Relaxed structures: P6422 TaSi2(10-10) on Fm-3m NaCl(100)

3 cells of TaSi2(10-10) on 6 of NaCl(100), with [1-21-3] along [011]; the film is strained by +2.2% and −3.4% in the plane and +0.4% along its normal. The learned potential PET-MAD placed the film on the substrate, for up to three pairs of terminations. DFT then relaxed up to 6 Å on each side of the interface, with the rest of the substrate held and the rest of the film rigid, and the same atoms of each slab alone.

The interface (42 Cl, 42 Na, 54 Si and 27 Ta atoms), relaxed in r2SCAN+rVV10:
165
Lattice="7.8509 0 0 0 11.7764 0 0 0 44.8" pbc="T T F"
Cl 1.966 1.96 7.173
Cl 5.891 1.96 7.173
Cl 1.966 5.886 7.173
Cl 5.891 5.886 7.173
Cl 1.966 9.811 7.173
Cl 5.891 9.811 7.173
Na 0.003 -0.001 7.279
Na 3.929 -0.001 7.279
Na 0.003 3.925 7.279
Na 3.929 3.925 7.279
Na 0.003 7.85 7.279
Na 3.929 7.85 7.279
Cl 0.003 -0.001 10.018
Cl 3.928 -0.001 10.018
Na 1.974 1.968 9.987
Na 5.899 1.968 9.987
Cl 0.003 3.925 10.018
Cl 3.928 3.925 10.018
Na 1.974 5.893 9.987
Na 5.899 5.893 9.987
Cl 0.003 7.85 10.018
Cl 3.928 7.85 10.018
Na 1.974 9.819 9.987
Na 5.899 9.819 9.987
Na 0 0 12.785
Na 3.926 0 12.785
Cl 1.963 1.963 12.785
Cl 5.888 1.963 12.785
Na 0 3.925 12.785
Na 3.926 3.925 12.785
Cl 1.963 5.888 12.785
Cl 5.888 5.888 12.785
Na 0 7.851 12.785
Na 3.926 7.851 12.785
Cl 1.963 9.814 12.785
Cl 5.888 9.814 12.785
Cl 0 0 15.561
Cl 3.926 0 15.561
Na 1.963 1.963 15.561
Na 5.888 1.963 15.561
Cl 0 3.925 15.561
Cl 3.926 3.925 15.561
Na 1.963 5.888 15.561
Na 5.888 5.888 15.561
Cl 0 7.851 15.561
Cl 3.926 7.851 15.561
Na 1.963 9.814 15.561
Na 5.888 9.814 15.561
Na 0 0 18.337
Na 3.926 0 18.337
Cl 1.963 1.963 18.337
Cl 5.888 1.963 18.337
Na 0 3.925 18.337
Na 3.926 3.925 18.337
Cl 1.963 5.888 18.337
Cl 5.888 5.888 18.337
Na 0 7.851 18.337
Na 3.926 7.851 18.337
Cl 1.963 9.814 18.337
Cl 5.888 9.814 18.337
Cl 0.008 0 21.078
Cl 3.933 0 21.147
Na 5.901 1.95 21.052
Na 1.956 1.954 21.079
Cl 3.925 3.906 21.114
Cl 3.943 7.871 21.114
Na 1.964 9.827 21.054
Na 5.911 9.822 21.081
Cl 0.01 3.978 21.178
Na 2.016 5.877 21.163
Na 5.851 5.899 21.16
Cl 0.006 7.798 21.176
Cl 5.942 1.891 23.698
Cl 1.931 9.888 23.7
Na 0.012 0.004 23.879
Cl 1.872 2.033 23.939
Na 4.059 3.723 23.878
Na 3.818 8.057 23.877
Cl 6.015 9.739 23.944
Na 7.679 4.031 23.973
Na 0.203 7.741 23.965
Cl 2.239 5.742 24.079
Cl 5.646 6.038 24.082
Na 3.942 11.774 24.126
Ta 1.406 1.966 26.437
Ta 3.964 5.889 26.369
Ta 6.52 9.812 26.438
Si 5.397 0.208 26.94
Si 5.125 3.741 26.914
Si 0.18 4.085 26.922
Si 7.749 7.694 26.92
Si 2.804 8.036 26.915
Si 2.531 11.572 26.942
Si 0.038 0.001 27.419
Si 2.661 3.959 27.533
Si 5.267 7.818 27.534
Ta 3.774 1.71 28.33
Ta 6.771 2.226 28.326
Ta 6.419 5.609 28.335
Ta 1.509 6.169 28.335
Ta 1.157 9.552 28.326
Ta 4.155 10.068 28.329
Si 3.964 5.889 29.107
Si 1.339 1.954 29.159
Si 6.59 9.824 29.159
Si 5.448 0.24 29.708
Si 5.109 3.692 29.704
Si 0.212 4.154 29.717
Si 7.717 7.623 29.716
Si 2.819 8.086 29.704
Si 2.481 11.538 29.708
Ta 0.039 0.001 30.449
Ta 2.661 3.926 30.419
Ta 5.268 7.853 30.419
Si 3.739 1.609 31.031
Si 6.805 2.314 31.03
Si 6.356 5.536 31.027
Si 1.572 6.242 31.027
Si 1.124 9.464 31.03
Si 4.19 10.168 31.03
Si 3.964 5.889 31.747
Si 1.349 1.968 31.755
Si 6.58 9.81 31.755
Ta 5.475 0.318 32.46
Ta 5.07 3.608 32.457
Ta 0.241 4.244 32.46
Ta 7.687 7.533 32.457
Ta 2.858 8.169 32.46
Ta 2.453 11.459 32.457
Si 0.039 0.003 33.255
Si 2.656 3.929 33.255
Si 5.273 7.854 33.255
Si 3.77 1.707 33.838
Si 6.777 2.225 33.837
Si 6.387 5.632 33.838
Si 1.543 6.15 33.837
Si 1.153 9.558 33.838
Si 4.16 10.076 33.837
Ta 1.347 1.964 34.528
Ta 3.964 5.889 34.528
Ta 6.581 9.815 34.528
Si 5.501 0.382 35.116
Si 5.051 3.55 35.117
Si 0.268 4.307 35.116
Si 7.668 7.476 35.117
Si 2.885 8.233 35.116
Si 2.434 11.401 35.117
Si 0.041 -0.001 35.947
Si 2.658 3.924 35.947
Si 5.275 7.85 35.947
Ta 3.727 1.6 36.549
Ta 6.827 2.325 36.546
Ta 6.344 5.526 36.549
Ta 1.593 6.251 36.546
Ta 1.11 9.451 36.549
Ta 4.21 10.176 36.546
Si 1.352 1.962 37.333
Si 3.969 5.888 37.333
Si 6.586 9.813 37.333
Si 5.758 0.321 37.688
Si 4.805 3.6 37.688
Si 0.524 4.247 37.688
Si 7.422 7.526 37.688
Si 3.141 8.172 37.688
Si 2.188 11.451 37.688

The strained slab of P6422 TaSi2(10-10) alone (54 Si and 27 Ta atoms), relaxed in r2SCAN+rVV10:
81
Lattice="7.8509 0 0 0 11.7764 0 0 0 25.6" pbc="T T F"
Ta 1.346 1.958 7.187
Ta 3.963 5.883 7.186
Ta 6.58 9.809 7.186
Si 5.375 0.191 7.493
Si 5.17 3.725 7.497
Si 0.141 4.117 7.493
Si 7.787 7.651 7.497
Si 2.758 8.042 7.493
Si 2.553 11.576 7.497
Si 2.66 3.917 8.221
Si 5.277 7.843 8.219
Si 0.043 11.768 8.221
Ta 3.787 1.675 8.968
Ta 6.768 2.238 8.967
Ta 6.404 5.601 8.967
Ta 1.534 6.163 8.967
Ta 1.17 9.526 8.968
Ta 4.151 10.089 8.967
Si 1.352 1.956 9.816
Si 3.969 5.882 9.816
Si 6.586 9.807 9.816
Si 5.448 0.23 10.348
Si 5.107 3.683 10.348
Si 0.214 4.155 10.347
Si 7.723 7.608 10.347
Si 2.831 8.081 10.347
Si 2.49 11.534 10.347
Ta 2.66 3.92 11.082
Ta 5.277 7.845 11.082
Ta 0.043 11.771 11.082
Si 3.743 1.603 11.675
Si 6.812 2.31 11.675
Si 6.36 5.529 11.675
Si 1.578 6.235 11.675
Si 1.126 9.454 11.675
Si 4.195 10.161 11.675
Si 1.352 1.958 12.417
Si 3.969 5.883 12.417
Si 6.586 9.809 12.417
Ta 5.479 0.312 13.111
Ta 5.074 3.602 13.109
Ta 0.245 4.238 13.111
Ta 7.691 7.527 13.109
Ta 2.862 8.163 13.111
Ta 2.457 11.453 13.109
Si 2.66 3.923 13.906
Si 5.277 7.848 13.906
Si 0.043 11.774 13.906
Si 3.774 1.701 14.489
Si 6.781 2.219 14.489
Si 6.391 5.626 14.489
Si 1.547 6.144 14.489
Si 1.157 9.552 14.489
Si 4.164 10.069 14.489
Ta 1.351 1.958 15.179
Ta 3.968 5.883 15.179
Ta 6.585 9.809 15.179
Si 5.505 0.375 15.767
Si 5.055 3.544 15.768
Si 0.272 4.301 15.767
Si 7.672 7.469 15.768
Si 2.889 8.226 15.767
Si 2.438 11.395 15.768
Si 2.662 3.918 16.599
Si 5.279 7.844 16.599
Si 0.045 11.769 16.599
Ta 3.731 1.594 17.2
Ta 6.831 2.319 17.197
Ta 6.348 5.519 17.2
Ta 1.597 6.245 17.197
Ta 1.114 9.445 17.2
Ta 4.214 10.17 17.197
Si 1.356 1.956 17.984
Si 3.973 5.881 17.984
Si 6.59 9.807 17.984
Si 5.762 0.315 18.34
Si 4.809 3.594 18.34
Si 0.528 4.24 18.34
Si 7.426 7.519 18.34
Si 3.145 8.166 18.34
Si 2.192 11.445 18.34

The interface (42 Cl, 42 Na, 54 Si and 27 Ta atoms), relaxed in r2SCAN+rVV10:
165
Lattice="7.8509 0 0 0 11.7764 0 0 0 44.8" pbc="T T F"
Cl 1.966 1.96 7.073
Cl 5.891 1.96 7.073
Cl 1.966 5.886 7.073
Cl 5.891 5.886 7.073
Cl 1.966 9.811 7.073
Cl 5.891 9.811 7.073
Na 0.003 -0.001 7.179
Na 3.929 -0.001 7.179
Na 0.003 3.925 7.179
Na 3.929 3.925 7.179
Na 0.003 7.85 7.179
Na 3.929 7.85 7.179
Cl 0.003 -0.001 9.918
Cl 3.928 -0.001 9.918
Na 1.974 1.968 9.887
Na 5.899 1.968 9.887
Cl 0.003 3.925 9.918
Cl 3.928 3.925 9.918
Na 1.974 5.893 9.887
Na 5.899 5.893 9.887
Cl 0.003 7.85 9.918
Cl 3.928 7.85 9.918
Na 1.974 9.819 9.887
Na 5.899 9.819 9.887
Na 0 0 12.685
Na 3.926 0 12.685
Cl 1.963 1.963 12.685
Cl 5.888 1.963 12.685
Na 0 3.925 12.685
Na 3.926 3.925 12.685
Cl 1.963 5.888 12.685
Cl 5.888 5.888 12.685
Na 0 7.851 12.685
Na 3.926 7.851 12.685
Cl 1.963 9.814 12.685
Cl 5.888 9.814 12.685
Cl 0 0 15.461
Cl 3.926 0 15.461
Na 1.963 1.963 15.461
Na 5.888 1.963 15.461
Cl 0 3.925 15.461
Cl 3.926 3.925 15.461
Na 1.963 5.888 15.461
Na 5.888 5.888 15.461
Cl 0 7.851 15.461
Cl 3.926 7.851 15.461
Na 1.963 9.814 15.461
Na 5.888 9.814 15.461
Na 0 0 18.237
Na 3.926 0 18.237
Cl 1.963 1.963 18.237
Cl 5.888 1.963 18.237
Na 0 3.925 18.237
Na 3.926 3.925 18.237
Cl 1.963 5.888 18.237
Cl 5.888 5.888 18.237
Na 0 7.851 18.237
Na 3.926 7.851 18.237
Cl 1.963 9.814 18.237
Cl 5.888 9.814 18.237
Na 5.905 5.89 20.921
Na 1.973 1.959 20.986
Na 5.907 1.97 20.998
Cl 0.032 3.89 21.036
Cl 3.919 3.886 21.021
Na 1.981 5.891 20.978
Cl 0.043 7.88 21.004
Cl 3.934 7.873 21.005
Na 1.997 9.818 21.002
Na 5.908 9.809 20.979
Cl 0.036 0.01 21.091
Cl 3.935 0.021 21.075
Cl 5.914 5.886 23.54
Cl 2.006 5.892 23.673
Cl 5.95 9.78 23.696
Cl 5.898 2.007 23.791
Na 3.957 4.005 23.833
Na 0.033 7.799 23.818
Na 7.838 4.024 23.899
Na 4.011 7.787 23.868
Cl 2.114 9.865 23.878
Na 7.82 11.731 23.936
Na 4.074 11.769 23.909
Cl 1.954 1.911 24.001
Si 2.014 1.931 26.488
Si 4.597 5.831 26.533
Si 7.761 5.951 26.517
Si 2.479 9.859 26.51
Si 5.184 1.996 26.591
Si 7.193 9.776 26.588
Si 7.534 1.998 27.109
Si 4.831 9.79 27.104
Si 2.252 5.89 27.15
Ta 3.697 0.271 27.74
Ta 3.422 3.659 27.755
Ta 6.321 4.196 27.76
Ta 6.037 7.586 27.752
Ta 1.091 8.121 27.761
Ta 0.813 11.516 27.753
Si 6.179 0 28.499
Si 0.954 3.948 28.517
Si 3.559 7.837 28.517
Si 4.69 5.663 29.137
Si 7.672 6.119 29.131
Si 2.098 1.737 29.168
Si 5.036 2.205 29.173
Si 7.317 9.582 29.16
Si 2.418 10.043 29.16
Ta 7.493 1.966 29.856
Ta 2.256 5.891 29.903
Ta 4.866 9.819 29.865
Si 3.794 0.343 30.459
Si 3.331 3.589 30.466
Si 6.413 4.269 30.458
Si 5.95 7.514 30.456
Si 1.18 8.194 30.464
Si 0.716 11.442 30.459
Si 6.181 0.005 31.155
Si 0.941 3.926 31.16
Si 3.57 7.858 31.162
Ta 2.053 1.648 31.884
Ta 5.074 2.284 31.887
Ta 4.67 5.574 31.884
Ta 7.691 6.21 31.887
Ta 7.287 9.499 31.884
Ta 2.457 10.135 31.887
Si 7.489 1.969 32.681
Si 2.255 5.895 32.681
Si 4.872 9.82 32.681
Si 3.733 0.268 33.284
Si 3.393 3.669 33.284
Si 6.35 4.194 33.284
Si 6.01 7.595 33.284
Si 1.116 8.119 33.284
Si 0.776 11.52 33.284
Ta 6.181 0.003 33.944
Ta 0.947 3.929 33.944
Ta 3.564 7.854 33.944
Si 2.033 1.633 34.613
Si 5.095 2.301 34.615
Si 4.65 5.559 34.613
Si 7.712 6.226 34.615
Si 7.267 9.484 34.613
Si 2.478 10.152 34.615
Si 7.491 1.967 35.227
Si 2.257 5.893 35.227
Si 4.874 9.818 35.227
Ta 3.777 0.301 35.984
Ta 3.352 3.628 35.989
Ta 6.394 4.226 35.984
Ta 5.969 7.554 35.989
Ta 1.16 8.152 35.984
Ta 0.735 11.479 35.989
Si 6.178 0.019 36.835
Si 0.944 3.945 36.835
Si 3.561 7.87 36.835
Si 2.089 1.531 37.461
Si 5.063 2.382 37.456
Si 4.706 5.456 37.461
Si 7.68 6.308 37.456
Si 7.323 9.382 37.461
Si 2.446 10.233 37.456
Ta 7.504 1.966 37.813
Ta 2.27 5.892 37.813
Ta 4.887 9.817 37.813

The strained slab of P6422 TaSi2(10-10) alone (54 Si and 27 Ta atoms), relaxed in r2SCAN+rVV10:
81
Lattice="7.8509 0 0 0 11.7764 0 0 0 25.6" pbc="T T F"
Si 1.998 1.916 7.113
Si 5.189 2.009 7.119
Si 4.615 5.842 7.113
Si 7.806 5.935 7.119
Si 7.232 9.767 7.113
Si 2.572 9.86 7.119
Si 7.519 1.965 7.73
Si 2.285 5.89 7.73
Si 4.902 9.816 7.73
Ta 3.731 0.264 8.365
Ta 3.454 3.663 8.365
Ta 6.348 4.19 8.365
Ta 6.071 7.589 8.365
Ta 1.113 8.115 8.365
Ta 0.837 11.514 8.365
Si 6.21 0.002 9.084
Si 0.976 3.928 9.084
Si 3.593 7.853 9.084
Si 2.108 1.737 9.74
Si 5.076 2.193 9.743
Si 4.725 5.662 9.74
Si 7.693 6.118 9.743
Si 7.342 9.588 9.74
Si 2.459 10.043 9.743
Ta 7.518 1.964 10.489
Ta 2.284 5.89 10.489
Ta 4.901 9.815 10.489
Si 3.822 0.343 11.062
Si 3.363 3.586 11.062
Si 6.439 4.268 11.062
Si 5.98 7.512 11.062
Si 1.205 8.194 11.062
Si 0.746 11.437 11.062
Si 6.209 0.002 11.766
Si 0.975 3.928 11.766
Si 3.592 7.853 11.766
Ta 2.081 1.646 12.495
Ta 5.103 2.282 12.498
Ta 4.698 5.572 12.495
Ta 7.72 6.208 12.498
Ta 7.315 9.497 12.495
Ta 2.486 10.133 12.498
Si 7.517 1.967 13.292
Si 2.283 5.893 13.292
Si 4.9 9.819 13.292
Si 3.762 0.266 13.896
Si 3.421 3.667 13.895
Si 6.379 4.192 13.896
Si 6.038 7.593 13.895
Si 1.145 8.117 13.896
Si 0.804 11.518 13.895
Ta 6.21 0.001 14.556
Ta 0.976 3.927 14.556
Ta 3.593 7.852 14.556
Si 2.062 1.631 15.225
Si 5.123 2.299 15.227
Si 4.679 5.557 15.225
Si 7.74 6.224 15.227
Si 7.296 9.482 15.225
Si 2.506 10.15 15.227
Si 7.519 1.966 15.839
Si 2.285 5.891 15.839
Si 4.902 9.816 15.839
Ta 3.806 0.299 16.595
Ta 3.38 3.626 16.601
Ta 6.423 4.225 16.595
Ta 5.997 7.552 16.601
Ta 1.188 8.15 16.595
Ta 0.763 11.477 16.601
Si 6.207 0.018 17.446
Si 0.973 3.943 17.446
Si 3.59 7.869 17.446
Si 2.118 1.529 18.073
Si 5.091 2.381 18.067
Si 4.735 5.454 18.073
Si 7.708 6.306 18.067
Si 7.352 9.38 18.073
Si 2.474 10.231 18.067
Ta 7.532 1.964 18.424
Ta 2.298 5.89 18.424
Ta 4.915 9.815 18.424
